Relaxed structures from a DFT study of randomly placed P atoms on Si sites in NiSi2 (Fm-3m); 2.9 per 100 lattice sites, or 4% of the Si sites

They can include metastable forms, forms that only their symmetry keeps from distorting, and reference structures, such as a clean host or a free molecule. Many lattices were held, and may come from another functional. Learned potentials proposed many of the starting structures, and made any amorphous part.

A periodic cell (69 Ni, 6 P and 132 Si atoms), relaxed in PBEsol with the lattice free:
207
Lattice="5.3773 -8.0764 8.067 -10.8178 -8.139 -2.7092 8.0663 -8.0965 -10.7764" pbc="T T T"
Si -1.397 -14.874 -12.149
Ni -0.06 -16.228 -10.801
Ni -2.736 -13.53 -10.79
Ni 2.666 -13.527 -10.772
Ni 5.36 -10.8 -10.786
Si -1.408 -17.577 -9.456
Si 1.307 -17.594 -9.453
Si -4.096 -14.887 -9.451
Si -1.416 -14.877 -9.439
P 1.25 -14.877 -9.446
P 4.066 -14.867 -9.433
Si -1.398 -12.171 -9.445
Si 1.316 -12.139 -9.423
Si 4.006 -12.132 -9.433
Si 4.022 -9.455 -9.428
Si 6.716 -9.45 -9.44
Ni -0.053 -18.92 -8.112
Ni -2.75 -16.234 -8.097
Ni 2.653 -16.217 -8.101
Ni -5.431 -13.543 -8.09
Ni -0.054 -13.512 -8.09
Ni 5.369 -13.496 -8.088
Ni -2.741 -10.82 -8.094
Ni 2.662 -10.784 -8.08
Ni 8.064 -10.797 -8.089
Ni 5.38 -8.109 -8.081
Si 1.285 -20.259 -6.751
Si 3.95 -20.26 -6.767
Si 1.295 -17.552 -6.774
Si 4.002 -17.548 -6.755
Si -1.401 -14.871 -6.758
Si -4.088 -12.18 -6.758
Si 1.31 -12.158 -6.757
Si 6.706 -12.148 -6.753
Si -1.387 -9.461 -6.757
Si -1.393 -17.576 -6.748
Si -4.084 -14.884 -6.744
Si 1.313 -14.855 -6.724
Si 6.702 -14.85 -6.741
Si 3.998 -14.849 -6.73
Si -6.781 -12.188 -6.748
Si -1.389 -12.166 -6.747
Si 4.013 -12.148 -6.738
Si 9.408 -12.139 -6.737
Si -4.078 -9.476 -6.739
Si 6.723 -9.451 -6.731
Si 1.316 -9.442 -6.735
Si 4.02 -9.449 -6.738
Si 4.036 -6.749 -6.735
Ni 2.625 -24.307 -5.418
Ni 2.64 -18.892 -5.419
Ni -0.048 -16.21 -5.412
Ni 5.347 -16.195 -5.395
Ni -2.74 -13.52 -5.404
Ni 2.658 -13.494 -5.389
Ni 8.049 -13.497 -5.407
Ni -5.433 -10.835 -5.408
Ni -0.041 -10.809 -5.411
Ni 5.371 -10.802 -5.394
Ni -2.725 -8.119 -5.397
Ni 2.676 -8.095 -5.395
Si 1.314 -20.258 -4.076
Si 3.992 -20.243 -4.065
Si 1.294 -17.561 -4.061
Si 3.991 -17.55 -4.068
Si 6.689 -17.551 -4.054
Si -1.404 -17.54 -4.073
Si 9.381 -17.546 -4.07
Si -4.097 -14.874 -4.072
Si -1.391 -14.863 -4.058
Si 1.302 -14.86 -4.068
Si 6.698 -14.847 -4.06
Si 12.086 -14.83 -4.056
Si -6.788 -12.18 -4.068
Si -4.079 -12.171 -4.055
Si -1.389 -12.163 -4.068
Si 1.311 -12.146 -4.071
Si 4.013 -12.147 -4.056
Si 9.404 -12.136 -4.088
Si -9.482 -9.487 -4.06
Si -6.773 -9.485 -4.056
Si -4.076 -9.481 -4.067
Si 1.315 -9.451 -4.065
Si 6.717 -9.449 -4.051
Si -1.371 -6.765 -4.059
Si 6.684 -20.264 -4.023
Si 4.001 -14.85 -4.048
Si 9.395 -14.837 -4.044
Si 6.715 -12.149 -4.044
Si -1.375 -9.46 -4.049
Si 4.026 -9.447 -4.047
Si -4.062 -6.772 -4.037
Si 4.025 -6.751 -4.049
Si 1.335 -6.75 -4.046
Si 1.326 -4.056 -4.047
Ni -0.054 -18.91 -2.714
Ni 5.33 -18.893 -2.709
Ni -2.748 -16.207 -2.718
Ni 2.645 -16.208 -2.717
Ni 8.042 -16.203 -2.715
Ni -5.437 -13.522 -2.725
Ni -0.049 -13.517 -2.727
Ni 5.352 -13.504 -2.712
Ni 10.756 -13.484 -2.711
Ni -8.128 -10.829 -2.711
Ni -2.729 -10.815 -2.715
Ni 2.676 -10.785 -2.718
Ni 8.061 -10.787 -2.71
Ni -5.416 -8.145 -2.719
Ni -0.022 -8.103 -2.713
Ni 5.376 -8.098 -2.704
Ni -2.697 -5.421 -2.692
Ni 2.682 -5.395 -2.701
Si 1.292 -20.26 -1.37
Si -1.409 -17.571 -1.369
Si 1.286 -17.561 -1.383
Si 3.992 -17.541 -1.362
Si 6.681 -17.535 -1.371
Si -4.1 -14.875 -1.368
Si -1.398 -14.864 -1.373
Si 1.295 -14.88 -1.357
Si 9.396 -14.866 -1.37
Si 3.983 -14.838 -1.369
Si 6.707 -14.838 -1.362
Si 12.104 -14.82 -1.353
Si -6.778 -12.18 -1.366
Si -4.084 -12.176 -1.384
Si -1.411 -12.17 -1.361
P 1.31 -12.15 -1.426
Si 4.038 -12.135 -1.353
Si 6.68 -12.14 -1.369
P 9.415 -12.13 -1.353
Si -9.468 -9.478 -1.359
Si -6.77 -9.482 -1.366
Si -4.065 -9.474 -1.352
Si -1.366 -9.47 -1.371
Si 1.335 -9.419 -1.354
Si 4.018 -9.438 -1.36
Si 6.732 -9.435 -1.352
Si -6.756 -6.777 -1.383
Si -4.063 -6.787 -1.384
Si 1.326 -6.748 -1.369
Si 4.039 -6.739 -1.357
Si -1.364 -4.058 -1.355
Si -1.356 -6.763 -1.349
Si -4.059 -4.083 -1.334
Si 1.343 -4.045 -1.346
Ni -0.06 -16.228 -0.023
Ni 5.342 -16.176 -0.023
Ni -2.764 -13.531 -0.026
Ni 2.655 -13.494 -0.016
Ni 8.053 -13.487 -0.015
Ni -5.418 -10.847 -0.026
Ni -0.027 -10.805 -0.029
Ni 5.378 -10.774 -0.01
Ni -2.694 -8.131 -0.015
Ni 2.685 -8.067 -0.012
Ni -0.005 -5.399 -0.01
Si -1.412 -17.567 1.315
Si -4.106 -14.874 1.318
Si -1.396 -14.86 1.33
Si 1.288 -14.876 1.321
Si 3.997 -14.828 1.331
Si 6.702 -14.83 1.317
Si -6.783 -12.175 1.315
Si -4.078 -12.176 1.34
Si -1.414 -12.169 1.289
Si 4.036 -12.133 1.324
Si 6.717 -12.13 1.334
Si -4.07 -9.5 1.322
Si -1.354 -9.475 1.342
Si 1.33 -9.424 1.32
Si 4.022 -9.437 1.337
Si 6.719 -9.426 1.332
Si -1.341 -6.756 1.329
Si 1.34 -6.742 1.346
Si 4.031 -6.731 1.332
Si -1.353 -4.05 1.342
Si 1.338 -4.044 1.334
P 1.316 -12.149 1.395
Si 9.405 -12.13 1.358
Ni -2.754 -16.216 2.666
Ni -5.451 -13.523 2.667
Ni -0.046 -13.516 2.688
Ni 5.365 -13.489 2.673
Ni -2.73 -10.813 2.677
Ni 2.679 -10.783 2.689
Ni 8.052 -10.78 2.689
Ni -0.013 -8.095 2.683
Ni 5.365 -8.086 2.685
Ni 2.683 -5.387 2.688
Si -4.089 -14.857 4.017
Si -1.397 -14.887 4.012
P -1.384 -12.154 4.03
Si 1.344 -12.149 4.047
Si 4.023 -12.139 4.03
Si -1.376 -9.43 4.023
Si 1.322 -9.45 4.039
Si 4.015 -9.436 4.025
Si 6.714 -9.43 4.035
Si 1.329 -6.744 4.024
Si 4.024 -6.738 4.038
Ni -2.744 -13.503 5.361
Ni -0.031 -10.808 5.385
Ni 5.363 -10.783 5.375
Ni 2.671 -8.088 5.377
Si 4.023 -9.428 6.725

A periodic cell (69 Ni, 6 P and 132 Si atoms), relaxed in PBEsol with the lattice free:
207
Lattice="8.0747 8.0813 -5.3762 -10.8015 8.1053 -2.7048 0.0064 8.097 13.4737" pbc="T T T"
Si -4.061 14.839 -6.744
Si -1.364 14.836 -6.71
Ni -0.028 10.786 -5.375
Ni -2.714 13.49 -5.389
Si 4.032 6.738 -4.037
Si -1.365 9.438 -4.033
Si 1.336 9.438 -4.042
Si 4.029 9.438 -4.036
Si 6.736 9.431 -4.042
Si -4.062 9.456 -4.038
Si -4.032 12.141 -4.039
Si -1.369 12.141 -4.04
Si 1.329 12.135 -4.031
Si 4.031 12.148 -4.02
P -6.762 12.156 -4.048
Si -4.071 14.838 -4.049
Si -1.368 14.841 -4.04
Si 1.326 14.84 -4.037
Ni 2.684 5.388 -2.691
Ni -10.786 8.101 -2.705
Ni -5.386 8.108 -2.678
Ni -0.004 8.089 -2.693
Ni 5.39 8.095 -2.698
Ni -8.101 10.816 -2.703
Ni -2.701 10.794 -2.686
Ni 2.679 10.782 -2.69
Ni -5.412 13.496 -2.697
Ni -0.024 13.487 -2.694
Ni -2.721 16.187 -2.698
Si -1.361 4.047 -1.352
Si 1.303 4.041 -1.353
Si -4.062 4.055 -1.351
Si -6.753 6.75 -1.358
Si -9.439 9.455 -1.367
Si -6.75 9.464 -1.355
Si -4.065 12.144 -1.352
Si -4.071 14.839 -1.354
Si 1.345 6.739 -1.344
Si -4.051 6.754 -1.346
Si -1.354 6.752 -1.345
Si 4.038 6.769 -1.342
Si -1.353 9.447 -1.349
Si 1.336 9.44 -1.339
Si 4.035 9.434 -1.344
Si 6.736 9.429 -1.34
Si -4.052 9.457 -1.341
Si -6.754 12.149 -1.316
Si -1.362 12.142 -1.34
Si 1.33 12.135 -1.345
Si 4.033 12.104 -1.33
Si -1.375 14.842 -1.347
Si 1.298 14.836 -1.337
Si -4.065 17.534 -1.341
Si -1.374 17.537 -1.342
Ni -2.706 2.714 0.006
Ni -5.4 5.404 0
Ni -0.011 5.394 0
Ni -8.091 8.112 -0.007
Ni -2.701 8.11 -0.013
Ni 2.684 8.098 0.008
Ni -5.402 10.797 0.013
Ni -0.011 10.792 0.006
Ni 5.386 10.761 0.016
Ni -2.717 13.5 -0.007
Ni 2.666 13.475 0.01
Ni -5.413 16.186 0.003
Ni -0.031 16.19 0.005
Ni -2.718 18.888 0.009
Si 1.352 4.052 1.343
Si 4.038 6.738 1.349
Si -4.047 6.758 1.322
Si -1.357 6.753 1.322
Si -6.749 9.449 1.348
Si -4.052 9.447 1.349
Si -9.446 9.455 1.333
Si -9.454 12.148 1.339
Si -6.755 12.151 1.347
Si -4.057 12.154 1.347
Si -1.362 12.15 1.34
Si -4.061 14.844 1.348
Si 1.327 14.835 1.345
Si -1.357 4.06 1.36
Si 1.343 6.742 1.351
Si -1.356 9.447 1.352
Si 1.339 9.442 1.351
Si 4.036 9.432 1.363
Si 1.336 12.139 1.354
Si 4.034 12.132 1.35
Si 6.73 12.126 1.362
Si -6.755 14.849 1.352
Si -1.369 14.842 1.353
Si 4.034 14.816 1.381
Si -4.065 17.537 1.352
Si -1.367 17.541 1.358
Si 1.329 17.533 1.356
Si -1.365 20.237 1.361
Ni 0.007 2.692 2.682
Ni -2.698 5.406 2.703
Ni 2.695 5.399 2.709
Ni -5.413 8.104 2.688
Ni 0.007 8.098 2.692
Ni -8.1 10.802 2.687
Ni -2.704 10.818 2.684
Ni 2.689 10.791 2.698
Ni -5.407 13.499 2.698
Ni -0.016 13.492 2.697
Ni 5.379 13.458 2.723
Ni -2.715 16.191 2.704
Ni 2.675 16.169 2.692
Ni -5.41 18.887 2.7
Ni -0.017 18.873 2.7
Ni -2.723 21.583 2.7
Si -1.347 4.019 4.041
P -4.109 6.745 4.032
P -1.294 6.741 4.037
Si 1.374 6.749 4.047
Si 1.346 9.445 4.044
Si 4.04 9.441 4.047
Si -6.75 9.453 4.035
Si -4.049 9.473 4.029
Si -1.357 9.474 4.026
Si -6.752 12.146 4.036
Si -4.054 12.15 4.04
Si 1.342 12.145 4.038
Si -9.453 12.151 4.028
Si -1.359 12.151 4.042
Si -1.367 14.835 4.047
Si 1.331 14.833 4.049
Si 4.035 14.836 4.046
Si -6.758 14.85 4.04
Si -6.755 17.539 4.048
Si 1.328 17.499 4.046
Si 4.034 12.127 4.057
Si 6.739 12.127 4.063
Si -4.061 14.844 4.055
Si 6.728 14.801 4.062
Si -4.072 17.531 4.053
Si -1.368 17.536 4.055
Si -4.065 20.237 4.05
Si -1.406 20.196 4.051
Ni 0.01 5.392 5.396
Ni -2.707 8.077 5.36
Ni 2.696 8.098 5.399
Ni -5.395 10.796 5.381
Ni 0.001 10.807 5.378
Ni -8.106 13.497 5.363
Ni -2.709 13.488 5.397
Ni 2.689 13.491 5.395
Ni -5.417 16.186 5.407
Ni -0.023 16.179 5.399
Ni 5.366 16.196 5.388
Ni -2.738 18.869 5.412
Ni 2.663 18.895 5.401
Ni -0.021 21.584 5.39
Si 1.342 6.75 6.741
Si -4.039 9.428 6.717
Si -1.356 9.428 6.679
Si 1.338 9.449 6.737
Si -6.75 12.148 6.697
Si -4.048 12.131 6.744
Si -1.348 12.139 6.738
Si 1.343 12.142 6.741
Si 4.038 12.137 6.738
Si -6.76 14.827 6.746
Si -4.061 14.834 6.745
Si -1.363 14.839 6.746
Si 1.34 14.841 6.74
Si 4.037 14.845 6.738
Si 6.702 14.846 6.737
Si -9.458 14.852 6.693
Si -6.765 17.544 6.742
Si -1.369 17.533 6.746
Si 1.328 17.539 6.742
Si 4.027 17.55 6.734
Si -4.075 20.242 6.743
Si -1.365 20.234 6.734
Si -1.357 6.742 6.761
Si -4.073 17.537 6.757
Si 1.323 20.241 6.772
Ni -0.008 8.103 8.077
Ni -2.685 10.776 8.068
Ni 2.696 10.788 8.077
Ni -5.389 13.482 8.084
Ni 0.002 13.501 8.087
Ni 5.384 13.491 8.082
Ni -8.105 16.185 8.078
Ni -2.714 16.187 8.095
Ni 2.692 16.188 8.083
Ni -5.418 18.892 8.089
P -1.35 9.444 9.42
Si 1.374 9.437 9.436
Si -4.091 9.458 9.422
Si -4.007 12.136 9.426
Si 1.346 12.136 9.432
Si 4.041 12.138 9.408
P -6.756 12.153 9.427
Si -1.354 12.175 9.425
P -9.444 14.842 9.425
Si -4.055 14.839 9.438
Si -1.35 14.847 9.433
Si 1.354 14.837 9.439
Si -6.709 14.875 9.429
Si -6.758 17.511 9.435
Ni -0.022 10.796 10.764
Ni -2.696 13.508 10.789
Si 1.352 9.483 12.118
Si -1.347 9.445 12.157

A periodic cell (69 Ni, 6 P and 132 Si atoms), relaxed in PBEsol with the lattice free:
207
Lattice="-2.7039 -13.4128 0.0096 -10.8476 2.6946 -8.093 5.4201 -2.6754 -13.4771" pbc="T T T"
Ni -8.129 -13.39 -21.557
Si -6.773 -12.068 -20.208
P -6.778 -9.36 -20.213
Si -6.78 -6.645 -20.212
Si -6.789 -3.994 -20.216
Si -4.071 -1.317 -20.221
Ni -5.416 -13.395 -18.861
Ni -8.127 -10.71 -18.864
Ni -5.416 -8.015 -18.861
Ni -5.422 -2.658 -18.869
Si -9.471 -12.082 -17.525
Si -4.053 -12.064 -17.509
Si -6.772 -12.047 -17.517
Si -6.734 -9.377 -17.479
Si -4.068 -9.38 -17.519
Si -6.791 -6.694 -17.526
Si -4.065 -6.694 -17.521
Si -1.362 -6.702 -17.527
Si -6.773 -4.008 -17.518
Si -4.074 -4.014 -17.526
Si -1.359 -4.019 -17.521
Si -6.779 -1.324 -17.527
Si -4.059 -1.326 -17.52
Si -1.365 -1.33 -17.526
Ni -2.708 -13.414 -16.166
Ni -8.129 -8.039 -16.163
Ni -2.714 -8.045 -16.175
Ni -5.424 -5.359 -16.178
Ni -0.012 -5.37 -16.167
Ni -8.124 -2.67 -16.171
Ni -2.712 -2.68 -16.177
Ni -5.415 0.008 -16.177
Ni -5.397 -10.733 -16.147
Si -1.351 -14.761 -14.835
Si -9.475 -12.052 -14.832
Si -6.77 -12.063 -14.809
Si -4.053 -12.072 -14.812
Si -1.355 -12.067 -14.825
Si 1.357 -12.066 -14.816
Si -9.494 -9.38 -14.793
Si -6.778 -9.385 -14.821
Si -4.058 -9.381 -14.81
Si -1.351 -9.382 -14.823
Si 1.361 -9.383 -14.81
Si -9.464 -6.698 -14.825
Si -6.777 -6.698 -14.829
Si -4.073 -6.702 -14.832
Si -1.358 -6.707 -14.819
Si 1.35 -6.709 -14.822
Si -6.769 -4.01 -14.83
Si -4.068 -4.018 -14.828
Si -1.361 -4.021 -14.832
Si 1.355 -4.023 -14.83
Si -6.768 -1.33 -14.826
Si -4.063 -1.333 -14.83
Si -1.358 -1.335 -14.827
Ni -5.417 -13.407 -13.466
Ni -0.013 -13.421 -13.492
Ni -8.126 -10.717 -13.458
Ni -2.698 -10.722 -13.467
Ni 2.71 -10.711 -13.47
Ni -5.431 -8.038 -13.477
Ni -0.002 -8.044 -13.466
Ni -2.716 -5.364 -13.489
Ni 2.696 -5.363 -13.468
Ni -8.114 -5.344 -13.486
Ni -5.411 -2.671 -13.478
Ni 0.001 -2.677 -13.491
Ni -8.125 0.017 -13.5
Si 1.326 -12.07 -12.155
Si -9.492 -6.688 -12.165
Si -1.358 -4.019 -12.159
Si 1.364 -14.734 -12.126
Si -9.483 -12.058 -12.124
Si -6.771 -12.061 -12.121
Si -4.066 -12.057 -12.122
Si -1.349 -12.07 -12.126
Si -9.498 -9.366 -12.127
Si -6.783 -9.369 -12.113
Si -4.07 -9.381 -12.132
Si -1.348 -9.387 -12.117
Si 1.36 -9.383 -12.114
Si -6.783 -6.693 -12.128
Si -4.069 -6.697 -12.134
Si -1.362 -6.698 -12.128
Si 1.343 -6.694 -12.117
Si -9.473 -4.011 -12.129
Si -6.773 -4.005 -12.133
Si -4.06 -4.017 -12.135
Si 1.344 -4.018 -12.128
Si 4.069 -4.019 -12.131
Si -9.485 -1.314 -12.137
Si -6.772 -1.324 -12.145
Si -4.062 -1.334 -12.124
Si -1.355 -1.339 -12.136
Si 1.351 -1.337 -12.137
Ni -2.713 -13.399 -10.783
Ni -10.84 -10.715 -10.78
Ni -5.421 -10.714 -10.773
Ni 0 -10.726 -10.777
Ni -8.143 -8.032 -10.78
Ni -2.723 -8.043 -10.791
Ni 2.704 -8.016 -10.767
Ni -5.419 -5.35 -10.794
Ni -0.006 -5.362 -10.774
Ni -10.829 -5.338 -10.78
Ni -2.71 -2.671 -10.786
Ni 2.719 -2.679 -10.8
Ni -8.123 -2.65 -10.789
Ni -5.425 0.013 -10.786
Si -1.36 -9.39 -9.455
Si 1.356 -1.339 -9.452
Si -9.485 -12.056 -9.433
Si -6.778 -12.054 -9.428
Si -4.067 -12.054 -9.428
Si -1.379 -12.064 -9.42
P 1.362 -12.067 -9.431
Si -12.199 -9.366 -9.431
Si -9.495 -9.394 -9.422
Si -6.784 -9.368 -9.429
Si -4.063 -9.376 -9.422
Si 1.357 -9.358 -9.419
P -9.489 -6.687 -9.427
Si -6.747 -6.688 -9.437
Si -4.062 -6.687 -9.44
Si -1.361 -6.733 -9.423
Si 1.341 -6.696 -9.417
Si -9.483 -3.966 -9.432
Si -6.778 -4.007 -9.444
Si -4.098 -4.005 -9.433
P -1.359 -4.014 -9.443
Si 1.393 -4.022 -9.436
Si -9.495 -1.313 -9.449
Si -6.778 -1.32 -9.433
Si -4.069 -1.331 -9.438
Si -1.358 -1.303 -9.437
Si -9.498 1.363 -9.446
Ni 0.009 -13.427 -8.09
Ni -8.131 -10.718 -8.077
Ni -2.724 -10.728 -8.073
Ni -10.845 -8.031 -8.079
Ni -5.417 -8.027 -8.085
Ni -0.002 -8.045 -8.07
Ni -8.118 -5.34 -8.091
Ni -2.715 -5.34 -8.088
Ni -5.432 -2.662 -8.081
Ni 0.01 -2.681 -8.099
Ni -10.846 -2.638 -8.089
Ni -8.142 0.023 -8.096
Ni -2.723 0.023 -8.095
Si -9.496 -4.011 -6.752
Si -1.366 -1.344 -6.782
Si 1.357 -1.346 -6.75
Si -6.785 -12.063 -6.734
Si -4.068 -12.068 -6.721
Si -1.358 -12.111 -6.738
Si -9.488 -9.366 -6.732
Si -6.773 -9.376 -6.734
Si -4.098 -9.38 -6.733
P -1.358 -9.39 -6.727
Si -9.446 -6.69 -6.702
Si -6.776 -6.694 -6.741
Si -4.048 -6.693 -6.74
Si -1.352 -6.663 -6.737
Si 1.362 -6.707 -6.729
Si -6.774 -4.015 -6.738
Si -4.066 -4.006 -6.74
Si -1.344 -4.011 -6.699
Si 1.358 -4.023 -6.744
Si -9.485 -1.323 -6.739
Si -6.792 -1.329 -6.748
Si -4.066 -1.328 -6.735
Si -6.782 1.355 -6.741
Ni -2.712 -13.43 -5.39
Ni -5.437 -10.723 -5.385
Ni -0.015 -10.736 -5.381
Ni -8.112 -8.045 -5.37
Ni -2.703 -8.04 -5.384
Ni -5.413 -5.36 -5.394
Ni 0.022 -5.364 -5.375
Ni -8.135 -2.677 -5.395
Ni -2.718 -2.677 -5.385
Ni -5.439 0.006 -5.399
Si 1.385 -1.342 -4.051
Si -6.774 -12.076 -4.039
Si -4.071 -12.05 -4.047
Si -1.365 -12.079 -4.038
Si -6.775 -9.389 -4.03
Si -4.062 -9.386 -4.045
Si -1.349 -9.387 -4.004
Si -6.759 -6.703 -4.035
Si -4.06 -6.709 -4.046
Si -1.338 -6.713 -4.033
Si -1.357 -4.053 -4.038
Si -4.06 -4.023 -4.035
Si -4.109 -1.343 -4.048
P -1.357 -1.342 -4.042
Ni -2.725 -10.737 -2.692
Ni -5.408 -8.049 -2.687
Ni -2.71 -5.381 -2.69
Ni -0.004 -2.68 -2.696
Ni -2.715 -0.008 -2.707
Si -1.382 -9.385 -1.367
Si -4.066 -12.084 -1.347
Si -1.343 -6.706 -1.335
Si -1.363 -4.016 -1.349
Si -1.361 -1.341 -1.32
